Relaxed point defects in AgBS2 (I-42d)

Each is one defect in a periodic cell, named by the atoms that it adds and removes. Nearby atoms may have rearranged, and its site needn't be the most stable one. Unless it was free, the lattice is the bulk crystal's, which may come from another functional.

P in place of one S atom (Ag12B12PS23, charge +1), loosely relaxed in r2SCAN:
48
Lattice="-2.7494 -8.2482 4.2697 -8.2482 2.7494 4.2697 -8.2482 -2.7494 -4.2697" pbc="T T T"
B -10.924 -2.724 -2.218
S -9.481 -1.831 -1.25
S -9.797 -7.107 -1.058
S -12.27 -3.597 -1.105
S -4.103 -1.908 -1.139
S -6.855 -3.735 -1.022
B -13.711 -2.752 -0.098
B -8.252 -2.78 -0.055
Ag -5.471 -0.088 -0.067
Ag -5.621 -5.668 0.085
Ag -10.894 -0.221 0.073
Ag -11.347 -5.565 0.166
B -8.681 -7.923 0.261
P -9.12 -9.938 0.85
S -14.455 -4.23 0.932
S -9.193 -4.094 1.028
S -3.69 -4.145 0.96
S -12.868 -1.425 1.04
S -7.379 -1.388 0.999
S -1.849 -1.396 1.024
S -7.523 -6.785 1.236
S -12.931 -7.079 1.414
B -13.145 -5.291 1.722
Ag -10.469 -8.242 2.007
Ag -16.364 -2.847 2.038
Ag -5.428 -2.67 2.045
Ag -10.938 -2.645 2.098
B -8.231 -0.01 2.09
B -2.845 -5.397 2.151
B -8.282 -5.332 2.217
B -13.75 -0.097 2.188
S -6.813 0.856 3.068
S -4.177 -6.318 3.213
S -12.337 -4.539 3.217
S -6.86 -4.452 3.235
S -9.563 -0.88 3.239
S -9.593 -6.256 3.332
S -15.773 -6.527 3.886
B -5.538 -5.468 4.233
B -11.001 -0.002 4.233
Ag -8.28 2.653 4.191
B -10.992 -5.437 4.315
Ag -8.332 -2.731 4.458
S -11.914 -6.872 5.293
S -6.398 -6.877 5.268
S -10.17 -4.093 5.484
Ag -13.745 -5.459 6.342
Ag -8.104 -5.409 6.305

P in place of one S atom (Ag12B12PS23, charge +3), loosely relaxed in r2SCAN:
48
Lattice="-2.7494 -8.2482 4.2697 -8.2482 2.7494 4.2697 -8.2482 -2.7494 -4.2697" pbc="T T T"
B -10.941 -2.721 -2.182
S -9.487 -1.826 -1.203
S -9.808 -7.088 -1.105
S -12.293 -3.587 -1.074
S -4.162 -1.872 -1.133
S -6.856 -3.712 -0.989
B -13.717 -2.752 -0.04
B -8.249 -2.75 0.004
Ag -5.516 -0.07 0.034
Ag -0.039 -0.022 0.007
Ag -10.887 -0.133 0.086
B -8.684 -7.9 0.175
Ag -11.356 -5.56 0.161
P -9.083 -9.902 0.849
S -14.465 -4.22 0.994
S -9.16 -4.119 1.041
S -3.717 -4.149 0.953
S -1.88 -1.387 1.014
S -12.831 -1.42 1.071
S -7.381 -1.372 1.089
S -7.505 -6.808 1.161
S -12.908 -7.113 1.408
B -13.136 -5.319 1.707
Ag -10.507 -8.276 1.976
Ag -16.411 -2.735 2.035
B -2.814 -5.413 2.105
Ag -10.921 -2.713 2.059
Ag -5.418 -2.666 2.087
B -8.271 0.021 2.134
B -8.243 -5.358 2.217
B -13.732 -0.163 2.216
S -4.114 -6.382 3.205
S -12.307 -4.562 3.197
S -6.813 -4.509 3.219
S -9.627 -0.882 3.203
S -6.863 0.887 3.196
S -9.575 -6.304 3.295
S -15.828 -6.587 3.839
B -5.503 -5.502 4.241
B -11.028 -0.012 4.216
B -10.948 -5.439 4.291
Ag -13.858 -2.933 4.277
Ag -8.241 -2.668 4.373
S -6.38 -6.888 5.279
S -11.896 -6.829 5.322
S -10.098 -4.056 5.396
Ag -8.184 -5.501 6.241
Ag -13.817 -5.45 6.277

P in place of one S atom (Ag12B12PS23, charge +2, atomic moments summing to 0.7 μB), loosely relaxed in r2SCAN:
48
Lattice="-2.7494 -8.2482 4.2697 -8.2482 2.7494 4.2697 -8.2482 -2.7494 -4.2697" pbc="T T T"
B -10.932 -2.726 -2.199
S -9.479 -1.831 -1.239
S -9.811 -7.082 -1.089
S -12.291 -3.595 -1.104
S -4.134 -1.911 -1.146
S -6.866 -3.741 -1.012
B -13.712 -2.752 -0.07
B -8.253 -2.769 -0.031
Ag -5.486 -0.09 -0.036
Ag -5.609 -5.671 0.064
Ag -10.874 -0.19 0.076
B -8.682 -7.883 0.195
Ag -11.353 -5.546 0.168
P -9.089 -9.914 0.874
S -14.457 -4.225 0.961
S -3.702 -4.15 0.962
S -9.183 -4.101 1.035
S -12.839 -1.433 1.049
S -7.383 -1.372 1.035
S -1.868 -1.39 1.007
S -7.519 -6.796 1.202
S -12.919 -7.093 1.416
B -13.139 -5.301 1.722
Ag -10.473 -8.245 1.976
Ag -16.388 -2.805 2.014
Ag -5.542 -8.191 2.063
B -2.831 -5.407 2.13
Ag -10.929 -2.68 2.098
Ag -5.433 -2.672 2.056
B -8.256 0.007 2.112
B -8.264 -5.34 2.209
B -13.745 -0.158 2.194
S -6.839 0.882 3.134
S -4.14 -6.35 3.225
S -12.33 -4.55 3.217
S -6.833 -4.485 3.227
S -9.588 -0.884 3.232
S -9.584 -6.277 3.317
S -15.815 -6.555 3.878
B -5.523 -5.487 4.249
B -11.015 -0.014 4.221
Ag -8.264 2.701 4.22
B -10.977 -5.443 4.305
Ag -8.285 -2.715 4.429
S -6.392 -6.885 5.278
S -11.913 -6.846 5.317
S -10.138 -4.077 5.446
Ag -8.132 -5.433 6.27

P in place of one S atom (Ag26B26PS51, charge -1), relaxed in r2SCAN:
104
Lattice="-10.9976 5.4988 0 -8.2482 -8.2482 -4.2697 -2.7494 2.7494 12.8092" pbc="T T T"
S -15.634 -4.164 -3.166
S -10.094 -4.151 -3.16
P -17.428 -1.377 -3.203
Ag -8.177 -5.568 -2.17
Ag -13.805 -0.03 -2.157
B -10.991 -2.756 -2.132
B -16.542 -2.733 -2.138
S -12.363 -3.629 -1.06
S -6.886 -3.594 -1.067
S -15.113 -1.895 -1.051
S -9.635 -1.855 -1.053
S -4.131 -1.853 -1.052
S -12.396 1.852 -1.098
Ag -16.553 -0.027 -0.089
Ag -10.991 -5.486 0
B -13.738 -2.746 0.011
B -8.246 -2.726 0.005
Ag -11.029 0.016 -0.004
Ag -5.508 0.015 0.016
B -8.256 2.743 0.007
B -13.743 2.754 -0.006
S -14.635 1.36 1.028
S -12.841 4.136 1.036
S -14.616 -4.129 1.075
S -9.12 -4.119 1.068
S -18.371 -1.381 1.091
S -12.855 -1.385 1.095
S -7.373 -1.37 1.092
S -9.141 1.362 1.064
S -3.609 1.373 1.067
B -8.246 -5.496 2.145
Ag -16.489 -2.757 2.13
Ag -5.489 -2.781 2.114
B -13.752 0.007 2.127
B -8.256 0.008 2.146
B -2.731 -0.008 2.137
Ag -10.977 2.793 2.13
Ag -5.476 2.753 2.121
Ag -10.973 -2.756 2.153
S -9.619 -6.373 3.217
S -12.37 -4.627 3.209
S -15.134 -0.875 3.191
S -9.624 -0.866 3.219
S -4.136 -0.89 3.167
S -17.878 0.889 3.219
S -12.373 0.903 3.18
S -6.872 0.887 3.205
S -1.399 0.867 3.245
S -9.624 4.603 3.26
Ag -13.74 2.771 4.248
B -10.998 -5.5 4.284
Ag -13.767 -2.759 4.251
Ag -8.261 -2.747 4.286
B -16.5 0.003 4.28
B -11.017 0.014 4.269
B -5.497 -0.008 4.261
Ag -8.239 2.73 4.29
B -11.011 5.484 4.29
S -10.13 -4.123 5.343
S -11.901 -1.369 5.307
S -6.365 -1.379 5.324
S -15.596 1.372 5.328
S -10.133 1.372 5.347
S -4.62 1.366 5.338
S -17.391 -1.35 5.37
S -11.897 4.121 5.372
B -16.502 -2.736 6.422
B -11.013 -2.728 6.4
Ag -13.756 -0.025 6.415
Ag -8.217 0.018 6.389
B -16.483 2.74 6.4
B -11.012 2.739 6.419
B -5.497 2.747 6.41
Ag -13.756 5.519 6.423
Ag -19.29 0.027 6.497
S -12.408 -3.609 7.427
S -9.623 -1.845 7.424
S -15.151 -1.846 7.52
S -12.369 1.839 7.487
S -17.865 1.902 7.461
S -6.87 1.876 7.485
S -15.109 3.618 7.466
S -9.629 3.633 7.477
B -13.74 -2.737 8.54
Ag -10.986 -0.043 8.546
Ag -5.492 -0.017 8.543
B -13.75 2.728 8.54
B -8.255 2.76 8.55
Ag -10.941 -5.418 8.567
B -8.295 -2.761 8.556
Ag -16.587 0.024 8.563
Ag -10.989 5.506 8.559
S -7.38 -1.344 9.595
S -14.632 1.357 9.603
S -9.133 1.388 9.608
S -3.622 1.362 9.608
S -12.867 4.101 9.602
S -7.371 4.135 9.621
B -8.247 0.014 10.679
Ag -11.003 2.744 10.676
Ag -5.489 2.726 10.671
B -13.744 5.471 10.677
S -9.63 4.614 11.74
S -12.391 6.348 11.746

P in place of one S atom (Ag26B26PS51, atomic moments summing to 0.7 μB), relaxed in r2SCAN:
104
Lattice="-10.9976 5.4988 0 -8.2482 -8.2482 -4.2697 -2.7494 2.7494 12.8092" pbc="T T T"
Ag -19.166 -2.672 -4.196
S -15.616 -4.137 -3.181
S -10.106 -4.149 -3.173
P -17.38 -1.373 -3.205
Ag -8.159 -5.563 -2.211
B -16.496 -2.752 -2.106
B -10.991 -2.755 -2.126
Ag -13.752 -0.004 -2.143
S -12.362 -3.632 -1.056
S -6.892 -3.64 -1.082
S -15.1 -1.883 -1.059
S -9.623 -1.868 -1.065
S -4.139 -1.876 -1.071
S -12.381 1.868 -1.072
Ag -11.013 -5.509 0.004
B -13.738 -2.752 0.018
B -8.263 -2.758 0.003
Ag -16.512 -0.027 -0.043
Ag -11.013 -0.003 0
Ag -5.51 0.009 -0.016
B -13.754 2.749 -0.005
B -8.252 2.757 0.024
S -12.862 4.143 1.033
S -14.622 -4.131 1.073
S -9.134 -4.139 1.06
S -18.371 -1.379 1.077
S -12.865 -1.38 1.086
S -7.369 -1.382 1.06
S -14.632 1.367 1.05
S -9.139 1.373 1.071
S -3.631 1.368 1.056
B -8.245 -5.5 2.142
Ag -16.489 -2.742 2.137
Ag -10.977 -2.746 2.139
Ag -5.494 -2.747 2.123
B -13.749 0.005 2.137
B -8.248 0 2.132
B -2.746 0.002 2.133
Ag -10.998 2.8 2.136
Ag -5.481 2.754 2.131
S -9.611 -6.379 3.222
S -12.362 -4.618 3.197
S -15.118 -0.877 3.208
S -9.616 -0.874 3.208
S -4.113 -0.89 3.197
S -17.864 0.887 3.196
S -12.364 0.892 3.182
S -6.86 0.877 3.185
S -1.387 0.878 3.225
S -9.603 4.603 3.265
B -10.997 -5.498 4.274
Ag -13.765 -2.772 4.258
Ag -8.254 -2.756 4.263
B -16.497 0.005 4.27
B -11.005 0.006 4.265
B -5.491 -0.005 4.262
Ag -13.736 2.747 4.263
Ag -8.229 2.711 4.289
B -11.003 5.486 4.286
S -10.122 -4.122 5.335
S -17.38 -1.363 5.343
S -11.893 -1.378 5.306
S -6.368 -1.383 5.317
S -15.603 1.374 5.331
S -10.13 1.373 5.34
S -4.621 1.368 5.342
S -11.89 4.119 5.354
B -16.501 -2.735 6.414
B -11.004 -2.736 6.389
Ag -19.252 0.024 6.449
Ag -13.726 0.01 6.409
Ag -8.214 0.036 6.372
B -11.001 2.747 6.413
B -5.495 2.749 6.413
B -16.477 2.753 6.391
Ag -13.742 5.519 6.418
S -12.392 -3.624 7.44
S -9.599 -1.852 7.401
S -15.118 -1.854 7.477
S -17.846 1.889 7.465
S -12.358 1.867 7.499
S -6.867 1.874 7.489
S -15.105 3.632 7.472
S -9.617 3.63 7.469
B -13.748 -2.751 8.538
B -8.248 -2.745 8.51
Ag -11.005 -0.053 8.519
Ag -16.519 0 8.542
Ag -5.499 -0.008 8.537
B -8.257 2.749 8.547
Ag -10.988 5.486 8.547
B -13.743 2.747 8.551
S -7.372 -1.366 9.598
S -14.622 1.362 9.605
S -9.145 1.366 9.595
S -3.634 1.378 9.609
S -12.867 4.132 9.623
S -7.381 4.127 9.62
B -8.255 -0.007 10.657
Ag -5.514 2.742 10.666
Ag -10.988 2.754 10.683
B -13.76 5.507 10.682
S -9.631 4.634 11.749
S -12.39 6.393 11.767

Mg in place of one B atom (Ag12B11MgS24, charge -1), loosely relaxed in r2SCAN:
48
Lattice="-2.7494 -8.2482 4.2697 -8.2482 2.7494 4.2697 -8.2482 -2.7494 -4.2697" pbc="T T T"
B -11.167 -2.576 -2.234
Ag -8.253 -5.333 -2.095
S -9.832 -1.63 -1.339
S -9.603 -7.427 -1.162
S -6.565 -3.722 -1.1
S -12.408 -3.521 -1.071
S -4.005 -1.869 -1.119
Ag -11.129 -5.619 -0.167
Mg -8.313 -2.711 0.025
Ag -5.597 -0.392 0.045
B -13.686 -2.661 0.054
B -2.73 -2.703 0.059
Ag -11.131 -10.778 0.254
S -12.981 -6.889 0.929
S -7.452 -6.919 0.997
S -3.642 -4.153 1.029
S -9.019 -9.701 1.068
S -9.388 -4.437 1.148
S -14.611 -4.067 1.092
S -12.616 -1.402 1.056
S -1.97 -1.311 1.158
S -7.32 -1.242 1.513
Ag -10.964 -8.172 1.934
B -13.765 -5.509 2.079
B -13.541 -0.114 2.1
B -8.422 -5.679 2.164
Ag -5.341 -2.769 2.211
Ag -10.723 -2.647 2.277
B -8.131 0.179 2.388
S -6.955 -4.682 3.016
S -15.137 -6.416 3.131
S -4.166 -6.385 3.145
S -12.324 -4.72 3.115
S -9.621 -6.605 3.359
S -9.519 -0.768 3.434
S -6.859 1.124 3.474
B -5.629 -5.515 4.145
B -16.502 -5.575 4.216
Ag -8.122 -2.824 4.226
Ag -13.648 -8.081 4.281
B -10.997 -5.6 4.27
Ag -13.68 -2.972 4.251
S -6.576 -6.904 5.083
S -10.129 -4.135 5.245
S -11.837 -6.846 5.472
Ag -8.264 -5.523 6.337
Ag -13.785 -5.433 6.267
B -10.999 -2.777 6.349

Bi in place of one S atom (Ag12B12BiS23, charge -1), loosely relaxed in r2SCAN:
48
Lattice="-2.7494 -8.2482 4.2697 -8.2482 2.7494 4.2697 -8.2482 -2.7494 -4.2697" pbc="T T T"
B -11.028 -2.772 -2.177
S -9.559 -7.148 -1.225
S -4.072 -2.021 -1.166
S -12.358 -3.721 -1.117
S -9.636 -1.959 -1.134
S -6.798 -3.807 -0.903
Ag -5.444 -0.156 -0.164
B -8.243 -8.02 -0.106
B -13.721 -2.832 -0.083
B -8.268 -2.854 -0.048
Ag -11.016 -5.556 0.05
Ag -5.457 -5.705 0.197
S -7.425 -1.41 0.943
Bi -9.493 -9.629 1.036
S -14.613 -4.123 1.019
S -3.633 -4.137 1.037
S -12.866 -1.457 0.988
S -1.927 -1.375 0.98
S -12.894 -6.84 1.136
S -9.164 -4.143 1.08
S -7.41 -6.83 1.207
Ag -16.395 -2.55 1.929
Ag -5.524 -2.718 2.006
B -13.716 -5.407 2.146
Ag -10.958 -2.667 2.054
B -8.251 -0.07 2.075
Ag -5.442 -8.195 2.234
B -8.249 -5.41 2.202
B -2.753 -5.392 2.194
B -13.73 -0.205 2.219
Ag -11.057 -7.946 2.378
S -6.765 0.759 2.974
S -12.293 -4.54 3.179
S -6.868 -4.504 3.226
S -9.554 -0.944 3.235
S -4.139 -6.264 3.288
S -15.064 -6.184 3.282
S -9.536 -6.248 3.43
Ag -8.339 2.41 4.017
Ag -13.762 -8.287 4.162
B -10.988 -0.067 4.237
B -11.001 -5.432 4.334
B -5.528 -5.441 4.296
Ag -8.306 -2.837 4.416
S -11.933 -6.891 5.325
S -6.449 -6.863 5.323
S -10.176 -4.114 5.505
Ag -8.131 -5.348 6.567

Bi in place of one S atom (Ag12B12BiS23, charge +1), loosely relaxed in r2SCAN:
48
Lattice="-2.7494 -8.2482 4.2697 -8.2482 2.7494 4.2697 -8.2482 -2.7494 -4.2697" pbc="T T T"
B -10.995 -2.755 -2.107
S -9.561 -7.176 -1.325
S -12.399 -3.627 -1.096
S -4.08 -1.95 -1.097
S -9.644 -1.956 -0.966
S -6.791 -3.783 -0.837
Ag -10.958 -5.481 -0.054
Ag -5.477 -0.105 -0.06
B -13.709 -2.743 0.009
B -8.23 -2.83 0.078
Ag -5.575 -5.748 0.262
S -12.847 -6.793 0.98
S -3.646 -4.151 0.982
S -14.627 -4.101 1.018
S -9.147 -4.181 1.118
S -12.818 -1.432 1.101
S -7.366 -1.394 1.105
S -1.883 -1.37 1.073
Bi -9.392 -9.461 1.206
S -7.554 -7.062 1.175
Ag -16.352 -2.508 1.974
Ag -5.468 -8.199 2.139
B -13.719 -5.438 2.069
Ag -5.443 -2.763 2.115
B -8.236 -0.001 2.147
B -8.292 -5.52 2.181
Ag -10.931 -2.747 2.176
B -13.693 -0.204 2.29
Ag -11.387 -8.05 2.492
S -15.089 -6.299 3.119
S -6.835 -4.663 3.146
S -4.052 -6.313 3.209
S -12.369 -4.579 3.209
S -9.565 -0.889 3.249
S -6.818 0.925 3.166
S -9.621 -6.354 3.337
B -16.505 -5.368 3.927
Ag -8.178 -2.833 4.244
Ag -13.829 -8.195 4.28
B -11.008 -5.453 4.311
B -5.478 -5.497 4.277
B -10.965 -0.028 4.273
S -6.344 -6.882 5.319
S -11.896 -6.877 5.353
S -10.107 -4.101 5.36
Ag -8.156 -5.455 6.341
B -10.948 -2.662 6.332
Ag -11.192 -5.62 8.233

Bi in place of one S atom (Ag12B12BiS23, charge +3), loosely relaxed in r2SCAN:
48
Lattice="-2.7494 -8.2482 4.2697 -8.2482 2.7494 4.2697 -8.2482 -2.7494 -4.2697" pbc="T T T"
B -11.023 -2.756 -2.142
S -9.631 -7.248 -1.161
S -12.392 -3.635 -1.079
S -4.158 -1.946 -1.1
S -9.627 -1.951 -1.01
S -6.875 -3.786 -0.949
Ag -11.003 -5.461 -0.013
B -13.74 -2.772 0.009
Ag -5.484 -5.588 0.138
B -8.236 -2.791 0.101
S -12.846 -6.828 1.048
S -3.629 -4.125 1.025
S -1.889 -1.38 1.023
Bi -9.458 -9.534 1.117
S -7.352 -6.866 1.07
S -9.132 -4.156 1.109
S -14.637 -4.112 1.06
S -12.861 -1.395 1.057
S -7.334 -1.386 1.078
Ag -16.516 -2.653 2.026
B -8.217 -5.477 2.145
B -13.709 -5.441 2.104
Ag -10.981 -2.76 2.09
B -8.231 -0.016 2.124
Ag -5.453 -2.769 2.157
B -13.656 -0.334 2.378
Ag -11.316 -8.089 2.516
S -9.588 -6.378 3.232
S -15.087 -6.301 3.196
S -4.081 -6.33 3.201
S -12.343 -4.56 3.185
S -6.842 -4.62 3.203
S -9.621 -0.9 3.172
S -6.84 0.9 3.175
B -16.391 -5.271 4.05
Ag -8.208 -8.301 4.139
Ag -8.211 -2.744 4.234
Ag -13.779 -8.238 4.264
B -10.97 -5.464 4.272
B -5.496 -5.493 4.295
B -10.957 -0.045 4.264
S -11.867 -6.86 5.326
S -6.373 -6.882 5.329
S -10.069 -4.103 5.324
B -10.948 -2.716 6.335
Ag -13.732 -5.479 6.394
Ag -8.182 -5.438 6.414
Ag -11.196 -5.616 8.204

Bi in place of one S atom (Ag12B12BiS23, atomic moments summing to 0.8 μB), loosely relaxed in r2SCAN:
48
Lattice="-2.7494 -8.2482 4.2697 -8.2482 2.7494 4.2697 -8.2482 -2.7494 -4.2697" pbc="T T T"
B -11.008 -2.749 -2.125
S -9.553 -7.195 -1.269
S -12.38 -3.653 -1.085
S -4.089 -1.949 -1.096
S -9.649 -1.94 -0.999
S -6.789 -3.773 -0.839
Ag -10.969 -5.527 -0.03
B -13.722 -2.771 -0.019
B -8.239 -2.829 0.042
Ag -5.451 -0.1 -0.049
S -12.87 -6.827 1.021
S -14.611 -4.114 1.033
S -3.63 -4.137 1.021
Bi -9.468 -9.631 1.054
S -7.404 -6.844 1.11
S -9.16 -4.152 1.107
S -12.853 -1.442 1.087
S -7.38 -1.398 1.064
S -1.903 -1.384 1.08
Ag -16.356 -2.531 2.002
Ag -5.513 -8.252 2.134
B -13.718 -5.45 2.1
B -2.724 -5.424 2.119
Ag -5.471 -2.758 2.104
Ag -10.934 -2.69 2.142
B -8.234 -0.023 2.125
B -8.252 -5.476 2.163
B -13.716 -0.184 2.285
Ag -11.27 -8.073 2.444
S -12.297 -4.608 3.148
S -6.811 0.874 3.116
S -15.083 -6.257 3.21
S -4.146 -6.303 3.168
S -6.881 -4.586 3.207
S -9.581 -6.367 3.311
S -9.566 -0.887 3.256
B -16.481 -5.304 4.107
Ag -13.829 -8.223 4.254
B -10.983 -5.484 4.294
B -5.507 -5.483 4.259
Ag -8.241 -2.798 4.319
B -10.983 -0.026 4.275
Ag -13.663 -2.973 4.41
S -11.891 -6.89 5.333
S -6.381 -6.866 5.336
S -10.127 -4.123 5.392
Ag -8.155 -5.404 6.464
Ag -11.253 -5.689 8.241

Bi in place of one S atom (Ag12B12BiS23, charge +2, atomic moments summing to 0.8 μB), loosely relaxed in r2SCAN:
48
Lattice="-2.7494 -8.2482 4.2697 -8.2482 2.7494 4.2697 -8.2482 -2.7494 -4.2697" pbc="T T T"
B -11.013 -2.758 -2.144
S -9.589 -7.163 -1.273
S -12.382 -3.646 -1.089
S -4.132 -1.961 -1.115
S -9.617 -1.957 -1.03
S -6.835 -3.826 -0.861
Ag -5.444 -0.079 -0.107
Ag -10.996 -5.486 -0.01
B -13.719 -2.771 -0.001
B -8.228 -2.824 0.08
Ag -5.492 -5.671 0.217
S -14.628 -4.11 1.044
S -3.631 -4.127 1.01
S -1.895 -1.359 1.005
Bi -9.411 -9.554 1.122
S -7.437 -6.931 1.115
S -12.854 -6.819 1.053
S -9.149 -4.16 1.116
S -12.851 -1.42 1.069
S -7.349 -1.387 1.064
Ag -16.443 -2.549 1.959
B -13.728 -5.439 2.106
Ag -10.975 -2.757 2.128
Ag -5.466 -2.758 2.126
B -8.234 -0.018 2.123
Ag -5.472 -8.208 2.156
B -8.252 -5.485 2.16
B -13.715 -0.281 2.33
Ag -11.3 -8.087 2.501
S -15.116 -6.288 3.19
S -4.057 -6.305 3.226
S -12.357 -4.576 3.204
S -6.839 -4.629 3.182
S -9.596 -0.904 3.196
S -6.824 0.896 3.157
S -9.597 -6.372 3.282
B -16.469 -5.249 3.993
Ag -8.199 -2.774 4.246
B -10.971 -0.039 4.244
Ag -13.79 -8.238 4.261
B -10.988 -5.466 4.289
B -5.494 -5.483 4.299
S -11.883 -6.87 5.34
S -6.369 -6.872 5.33
S -10.089 -4.104 5.346
B -10.943 -2.678 6.335
Ag -8.172 -5.436 6.419
Ag -11.185 -5.619 8.197

As in place of one S atom (Ag12AsB12S23, charge +1), loosely relaxed in r2SCAN:
48
Lattice="-2.7494 -8.2482 4.2697 -8.2482 2.7494 4.2697 -8.2482 -2.7494 -4.2697" pbc="T T T"
B -10.998 -2.73 -2.134
B -5.494 -2.801 -2.021
S -9.595 -7.312 -1.175
S -12.369 -3.615 -1.06
S -4.105 -1.889 -1.064
S -6.854 -3.694 -0.959
S -9.62 -1.867 -1.036
Ag -10.986 -5.526 -0.015
B -8.236 -2.773 0.04
B -13.732 -2.745 0.022
Ag -10.999 0.006 0.031
Ag -5.477 -0.037 -0.035
Ag -5.487 -5.581 0.098
S -1.865 -1.34 1.035
As -9.208 -9.621 1.066
S -12.852 -6.877 1.063
S -7.413 -6.904 1.079
S -14.616 -4.122 1.06
S -9.142 -4.133 1.085
S -3.642 -4.115 1.062
S -12.884 -1.354 1.072
S -7.357 -1.369 1.087
Ag -10.985 -8.247 2.147
B -13.727 -5.483 2.11
B -8.257 -5.505 2.127
Ag -16.466 -2.661 2.063
Ag -11.004 -2.739 2.109
B -8.253 0.001 2.134
Ag -5.489 -2.758 2.177
S -15.085 -6.357 3.191
S -9.638 -6.4 3.215
S -4.131 -6.384 3.179
S -12.359 -4.601 3.189
S -6.885 -4.636 3.21
S -9.626 -0.885 3.205
S -6.875 0.891 3.206
B -16.484 -5.46 4.144
B -11 -5.495 4.269
B -5.5 -5.517 4.269
Ag -8.221 -2.735 4.258
B -10.988 -0.006 4.279
S -11.88 -6.865 5.343
S -10.115 -4.11 5.309
S -6.391 -6.864 5.352
Ag -13.758 -5.504 6.377
Ag -8.256 -5.451 6.432
B -10.987 -2.726 6.376
Ag -10.974 -5.496 8.504

As in place of one S atom (Ag12AsB12S23, charge +2, atomic moments summing to 0.8 μB), loosely relaxed in r2SCAN:
48
Lattice="-2.7494 -8.2482 4.2697 -8.2482 2.7494 4.2697 -8.2482 -2.7494 -4.2697" pbc="T T T"
Ag -8.241 -5.4 -2.206
B -11.003 -2.735 -2.135
B -5.49 -2.837 -2.013
S -9.603 -7.312 -1.183
S -9.597 -1.865 -1.057
S -4.122 -1.879 -1.087
S -12.355 -3.628 -1.035
S -6.863 -3.702 -0.949
Ag -10.985 -5.548 -0.012
B -13.735 -2.753 0.025
Ag -10.992 -0.022 0.025
Ag -5.481 -0.034 -0.04
Ag -5.5 -5.572 0.107
B -8.234 -2.761 0.058
S -1.875 -1.355 1.029
As -9.222 -9.62 1.068
S -12.85 -6.868 1.078
S -7.398 -6.894 1.068
S -14.633 -4.127 1.065
S -9.143 -4.134 1.086
S -3.645 -4.111 1.053
S -12.883 -1.356 1.071
S -7.349 -1.365 1.095
Ag -5.501 -8.217 2.122
B -13.732 -5.477 2.119
B -8.25 -5.495 2.132
Ag -11.012 -2.758 2.092
B -8.254 0.008 2.133
Ag -10.995 -8.243 2.15
Ag -5.47 -2.746 2.19
S -15.094 -6.361 3.22
S -9.632 -6.399 3.203
S -4.103 -6.377 3.205
S -12.369 -4.591 3.194
S -6.866 -4.634 3.202
S -9.634 -0.892 3.182
S -6.874 0.898 3.216
B -16.478 -5.431 4.145
Ag -8.216 -2.734 4.234
B -11.002 -5.497 4.267
B -5.501 -5.512 4.287
B -10.987 -0.017 4.257
S -11.889 -6.858 5.343
S -10.098 -4.114 5.295
S -6.385 -6.871 5.353
Ag -8.251 -5.452 6.422
B -10.981 -2.74 6.355
Ag -10.991 -5.502 8.506

As in place of one S atom (Ag26AsB26S51, charge -1), relaxed in r2SCAN:
104
Lattice="-10.9976 5.4988 0 -8.2482 -8.2482 -4.2697 -2.7494 2.7494 12.8092" pbc="T T T"
S -15.62 -4.189 -3.16
As -17.487 -1.377 -3.201
Ag -13.829 -0.025 -2.151
Ag -8.236 -5.452 -2.107
B -16.518 -2.796 -2.093
B -11 -2.746 -2.132
S -9.629 -1.85 -1.062
S -4.114 -1.841 -1.063
S -12.391 1.849 -1.095
S -12.344 -3.635 -1.04
S -6.854 -3.565 -1.031
S -15.101 -1.93 -1.044
Ag -16.564 -0.069 -0.124
Ag -10.962 -5.514 -0.008
B -13.723 -2.759 0.025
B -8.242 -2.712 0.01
Ag -11.031 0.004 -0.003
Ag -5.503 -0.004 0.03
B -13.75 2.744 -0.007
B -8.245 2.721 0.01
S -14.649 1.341 1.009
S -14.606 -4.129 1.093
S -9.114 -4.115 1.065
S -18.374 -1.383 1.092
S -12.853 -1.388 1.103
S -7.376 -1.364 1.109
S -9.141 1.353 1.064
S -3.6 1.37 1.061
S -12.851 4.108 1.057
B -8.238 -5.491 2.145
Ag -5.473 -2.77 2.112
Ag -16.488 -2.743 2.128
B -13.758 0.005 2.124
B -2.725 -0.011 2.138
Ag -10.958 2.799 2.126
Ag -5.452 2.76 2.121
Ag -10.958 -2.741 2.155
B -8.253 0.014 2.156
S -9.602 -6.369 3.225
S -12.35 -4.624 3.205
S -15.13 -0.878 3.2
S -9.62 -0.857 3.234
S -4.129 -0.884 3.176
S -1.379 0.849 3.232
S -17.864 0.893 3.206
S -12.376 0.907 3.165
S -6.858 0.894 3.201
S -9.604 4.568 3.304
Ag -13.761 -2.771 4.248
Ag -13.737 2.761 4.245
B -10.986 -5.499 4.285
Ag -8.252 -2.76 4.278
B -16.501 0.002 4.279
B -11.028 0.018 4.264
B -5.488 -0.001 4.262
Ag -8.211 2.696 4.332
B -11.006 5.47 4.3
S -10.123 -4.116 5.34
S -11.91 -1.368 5.295
S -6.364 -1.372 5.31
S -15.593 1.375 5.32
S -10.149 1.377 5.343
S -4.608 1.373 5.338
S -17.396 -1.35 5.37
S -11.906 4.122 5.38
B -16.501 -2.736 6.418
B -11.006 -2.711 6.387
Ag -13.757 -0.016 6.408
Ag -8.193 0.071 6.355
B -11.019 2.739 6.42
B -5.481 2.749 6.416
B -16.475 2.755 6.383
Ag -13.742 5.544 6.427
Ag -19.283 0.053 6.517
S -12.388 -3.589 7.435
S -9.605 -1.804 7.381
S -15.097 3.625 7.446
S -15.152 -1.845 7.511
S -12.368 1.835 7.493
S -17.856 1.934 7.45
S -6.853 1.881 7.497
S -9.622 3.631 7.464
B -13.737 -2.732 8.533
B -8.275 -2.699 8.505
Ag -5.474 -0.021 8.543
B -13.755 2.725 8.533
B -8.249 2.765 8.546
Ag -16.601 0.029 8.551
Ag -10.974 -0.044 8.552
Ag -10.979 5.493 8.552
S -12.855 -1.378 9.633
S -7.377 -1.317 9.584
S -14.649 1.366 9.608
S -9.131 1.401 9.608
S -3.615 1.364 9.612
S -12.875 4.1 9.585
S -7.368 4.14 9.616
B -8.24 0.038 10.676
Ag -11.009 2.763 10.663
Ag -5.467 2.758 10.676
B -13.738 5.463 10.671
S -9.615 4.602 11.744
S -12.357 6.324 11.712
Ag -13.754 8.214 12.778
